Relaxed structures: P21/m HfSe3(001) on P4/nmm WO3(001)

4 cells of HfSe3(001) on 3 of WO3(001), with [010] along [110]; the film is strained by +4.6% and +0.7% in the plane and −0.6% along its normal. The learned potential PET-MAD placed the film on the substrate, for up to three pairs of terminations. DFT then relaxed up to 6 Å on each side of the interface, with the rest of the substrate held and the rest of the film rigid, and the same atoms of each slab alone.

The interface (24 Hf, 108 O, 72 Se and 36 W atoms), relaxed in r2SCAN+rVV10:
240
Lattice="5.3025 5.3025 0 -10.6049 5.3025 0 0 0 64.8" pbc="T T F"
O 0 2.65 6.892
O -5.303 7.953 6.892
O 0 7.953 6.892
W -5.297 2.653 8.576
W 0.006 2.653 8.576
W -5.297 7.955 8.576
O -6.662 3.998 8.841
O -3.957 4.006 8.841
O -1.36 3.998 8.841
O 1.346 4.006 8.841
O 3.942 3.998 8.841
O -3.957 9.309 8.841
O -1.353 1.298 8.853
O -9.254 6.601 8.851
O -6.656 6.601 8.853
O -3.952 6.601 8.851
O -1.353 6.601 8.853
O 1.351 6.601 8.851
W -7.949 5.304 9.267
W -2.647 5.304 9.267
W 2.656 5.304 9.267
O -5.305 2.655 10.899
O -0.003 2.655 10.899
O -5.305 7.958 10.899
O -7.952 5.3 10.985
O -2.65 5.3 10.985
O 2.653 5.3 10.985
W -5.302 2.651 12.654
W 0 2.651 12.654
W -5.302 7.954 12.654
O -1.326 1.326 12.91
O 1.326 1.326 12.91
O -6.628 3.977 12.91
O -3.977 3.977 12.91
O -1.326 3.977 12.91
O 1.326 3.977 12.91
O 3.977 3.977 12.91
O -6.628 6.628 12.91
O -3.977 6.628 12.91
O -1.326 6.628 12.91
O 1.326 6.628 12.91
O -3.977 9.279 12.91
W -7.954 5.303 13.167
W -2.651 5.303 13.167
W 2.651 5.303 13.167
O -5.302 2.651 14.821
O 0 2.651 14.821
O -5.302 7.954 14.821
O -7.954 5.303 14.92
O -2.651 5.303 14.92
O 2.651 5.303 14.92
W -5.302 2.651 16.574
W 0 2.651 16.574
W -5.302 7.954 16.574
O -1.326 1.326 16.831
O 1.326 1.326 16.831
O -6.628 3.977 16.831
O -3.977 3.977 16.831
O -1.326 3.977 16.831
O 1.326 3.977 16.831
O 3.977 3.977 16.831
O -6.628 6.628 16.831
O -3.977 6.628 16.831
O -1.326 6.628 16.831
O 1.326 6.628 16.831
O -3.977 9.279 16.831
W -7.954 5.303 17.087
W -2.651 5.303 17.087
W 2.651 5.303 17.087
O -5.302 2.651 18.741
O 0 2.651 18.741
O -5.302 7.954 18.741
O -7.954 5.303 18.84
O -2.651 5.303 18.84
O 2.651 5.303 18.84
W -5.302 2.651 20.494
W 0 2.651 20.494
W -5.302 7.954 20.494
O -1.326 1.326 20.751
O 1.326 1.326 20.751
O -6.628 3.977 20.751
O -3.977 3.977 20.751
O -1.326 3.977 20.751
O 1.326 3.977 20.751
O 3.977 3.977 20.751
O -6.628 6.628 20.751
O -3.977 6.628 20.751
O -1.326 6.628 20.751
O 1.326 6.628 20.751
O -3.977 9.279 20.751
W -7.954 5.303 21.008
W -2.651 5.303 21.008
W 2.651 5.303 21.008
O -5.302 2.651 22.662
O 0 2.651 22.662
O -5.302 7.954 22.662
O -7.954 5.303 22.761
O -2.651 5.303 22.761
O 2.651 5.303 22.761
W -5.302 2.651 24.415
W 0 2.651 24.415
W -5.302 7.954 24.415
O -1.326 1.326 24.671
O 1.326 1.326 24.671
O -6.628 3.977 24.671
O -3.977 3.977 24.671
O -1.326 3.977 24.671
O 1.326 3.977 24.671
O 3.977 3.977 24.671
O -6.628 6.628 24.671
O -3.977 6.628 24.671
O -1.326 6.628 24.671
O 1.326 6.628 24.671
O -3.977 9.279 24.671
W -7.954 5.303 24.957
W -2.651 5.302 24.957
W 2.651 5.303 24.963
O 0.003 2.654 26.61
O 0.008 7.946 26.612
O -5.302 7.963 26.61
O -7.952 5.303 26.703
O -2.655 5.303 26.702
O 2.653 5.3 26.706
W 0.001 2.653 28.334
W -0.003 7.947 28.334
W -5.298 7.962 28.332
O 1.32 1.366 28.736
O -1.313 3.938 28.735
O -4.014 3.964 28.744
O -6.584 6.639 28.735
O -1.288 6.634 28.727
O -4.007 9.271 28.734
O -1.284 1.337 28.756
O -6.609 3.937 28.756
O 1.292 3.967 28.761
O -3.989 6.669 28.758
O 1.317 6.669 28.779
O -6.613 9.24 28.767
W -7.948 5.31 29.011
W -2.658 5.297 29.011
W 2.652 5.304 29.047
O -7.962 5.325 30.7
O -2.63 5.287 30.701
O 2.662 5.303 30.738
Se -0.095 0.146 33.034
Se -2.43 2.476 33.034
Se 2.538 2.781 33.036
Se 0.202 5.105 33.036
Se -4.124 4.112 33.106
Se -6.376 6.443 33.096
Se -1.428 6.806 33.101
Se -3.766 9.052 33.1
Hf -1.939 4.62 34.665
Hf -8.558 5.937 34.663
Hf 0.737 7.246 34.677
Hf -5.929 8.61 34.676
Se 0.055 2.628 35.588
Se -6.575 3.955 35.6
Se 2.706 5.279 35.588
Se -3.921 6.604 35.6
Se -3.253 3.287 36.626
Se -0.606 5.934 36.626
Se -7.242 7.268 36.624
Se -4.587 9.924 36.624
Hf -1.271 1.301 37.539
Hf 1.38 3.953 37.539
Hf -5.248 5.278 37.539
Hf -2.597 7.929 37.539
Se 0.918 1.835 39.151
Se -5.71 3.161 39.151
Se -0.804 3.424 39.162
Se 3.569 4.487 39.151
Se -7.432 4.75 39.162
Se -3.059 5.812 39.151
Se 1.847 6.075 39.162
Se -4.781 7.401 39.162
Se -1.055 1.019 42.421
Se -3.312 3.404 42.401
Se 1.596 3.67 42.421
Se -5.032 4.996 42.421
Se -0.661 6.055 42.401
Se -7.289 7.381 42.401
Se -2.381 7.647 42.421
Se -4.638 10.032 42.401
Hf 1.131 1.545 44.03
Hf -5.497 2.871 44.03
Hf 3.782 4.197 44.03
Hf -2.846 5.522 44.03
Se -0.855 3.539 44.952
Se -7.483 4.864 44.952
Se 1.796 6.19 44.952
Se -4.832 7.516 44.952
Se -0.193 0.219 45.974
Se 2.459 2.87 45.974
Se -4.169 4.196 45.974
Se -1.518 6.847 45.974
Hf -2.181 2.212 46.897
Hf 0.47 4.863 46.897
Hf -6.158 6.189 46.897
Hf -3.507 8.84 46.897
Se 0.008 2.746 48.509
Se -6.621 4.071 48.509
Se -1.715 4.335 48.52
Se 2.659 5.397 48.509
Se -8.343 5.66 48.52
Se -3.969 6.723 48.509
Se 0.937 6.986 48.52
Se -5.692 8.312 48.52
Se -0.246 0.338 51.759
Se -1.965 1.93 51.779
Se 2.405 2.989 51.759
Se -4.223 4.314 51.759
Se 0.686 4.581 51.779
Se -5.942 5.907 51.779
Se -1.572 6.966 51.759
Se -3.291 8.558 51.779
Hf 0.221 2.456 53.388
Hf -6.407 3.781 53.388
Hf 2.872 5.107 53.388
Hf -3.756 6.433 53.388
Se -1.768 4.445 54.315
Se -8.396 5.77 54.315
Se 0.884 7.096 54.315
Se -5.745 8.422 54.315
Se -1.104 1.131 55.332
Se 1.547 3.782 55.332
Se -5.081 5.108 55.332
Se -2.43 7.759 55.332
Hf -3.101 3.125 56.265
Hf -0.45 5.776 56.265
Hf -7.078 7.102 56.265
Hf -4.427 9.753 56.265
Se -5.257 2.631 57.873
Se -0.937 3.623 57.872
Se -7.565 4.949 57.872
Se -2.606 5.282 57.873
Se 1.714 6.275 57.872
Se -9.234 6.608 57.873
Se -4.914 7.6 57.872
Se -6.583 9.259 57.873

The strained slab of P21/m HfSe3(001) alone (24 Hf and 72 Se atoms), relaxed in r2SCAN+rVV10:
96
Lattice="5.3025 5.3025 0 -10.6049 5.3025 0 0 0 38.4" pbc="T T F"
Se -0.108 0.152 6.805
Se -2.422 2.457 6.805
Se 2.543 2.803 6.805
Se -4.084 4.129 6.804
Se 0.229 5.108 6.805
Se -6.397 6.434 6.805
Se -1.433 6.781 6.804
Se -3.746 9.086 6.805
Hf -1.927 4.619 8.412
Hf -8.555 5.944 8.412
Hf 0.724 7.27 8.412
Hf -5.904 8.595 8.412
Se 0.063 2.629 9.33
Se -6.566 3.954 9.33
Se 2.714 5.28 9.33
Se -3.914 6.606 9.33
Se -3.251 3.291 10.362
Se -0.6 5.942 10.362
Se -7.227 7.268 10.362
Se -4.576 9.919 10.362
Hf -1.262 1.3 11.277
Hf 1.389 3.952 11.277
Hf -5.239 5.277 11.277
Hf -2.588 7.928 11.277
Se 0.927 1.834 12.89
Se -5.701 3.16 12.89
Se -0.795 3.423 12.9
Se 3.578 4.486 12.89
Se -7.423 4.749 12.9
Se -3.05 5.811 12.89
Se 1.856 6.074 12.9
Se -4.772 7.4 12.9
Se -3.303 3.403 16.14
Se -0.652 6.054 16.14
Se -7.28 7.38 16.14
Se -4.629 10.031 16.14
Se -1.046 1.018 16.159
Se 1.605 3.669 16.159
Se -5.023 4.995 16.159
Se -2.372 7.646 16.159
Hf 1.14 1.544 17.768
Hf -5.488 2.87 17.768
Hf 3.791 4.196 17.768
Hf -2.837 5.521 17.768
Se -0.846 3.538 18.69
Se -7.474 4.863 18.69
Se 1.805 6.189 18.69
Se -4.823 7.515 18.69
Se -0.184 0.218 19.712
Se 2.468 2.87 19.712
Se -4.16 4.195 19.712
Se -1.509 6.846 19.712
Hf -2.172 2.211 20.635
Hf 0.479 4.862 20.635
Hf -6.149 6.188 20.635
Hf -3.498 8.839 20.635
Se 0.017 2.745 22.247
Se -6.612 4.07 22.247
Se 2.668 5.396 22.247
Se -3.96 6.722 22.247
Se -1.706 4.334 22.258
Se -8.334 5.659 22.258
Se 0.946 6.985 22.258
Se -5.683 8.311 22.258
Se -0.237 0.337 25.498
Se -1.956 1.929 25.517
Se 2.414 2.988 25.498
Se -4.214 4.314 25.498
Se 0.695 4.58 25.517
Se -5.933 5.906 25.517
Se -1.562 6.965 25.498
Se -3.282 8.557 25.517
Hf 0.23 2.455 27.126
Hf -6.398 3.78 27.126
Hf 2.881 5.106 27.126
Hf -3.747 6.432 27.126
Se -1.759 4.444 28.053
Se -8.387 5.769 28.053
Se 0.893 7.095 28.053
Se -5.736 8.421 28.053
Se -1.095 1.13 29.07
Se 1.556 3.781 29.07
Se -5.072 5.107 29.07
Se -2.421 7.758 29.07
Hf -3.092 3.124 30.004
Hf -0.441 5.775 30.004
Hf -7.069 7.101 30.004
Hf -4.418 9.752 30.004
Se -5.248 2.63 31.611
Se -0.928 3.622 31.61
Se -7.556 4.948 31.61
Se -2.597 5.282 31.611
Se 1.723 6.274 31.61
Se -9.225 6.607 31.611
Se -4.905 7.599 31.61
Se -6.574 9.258 31.611
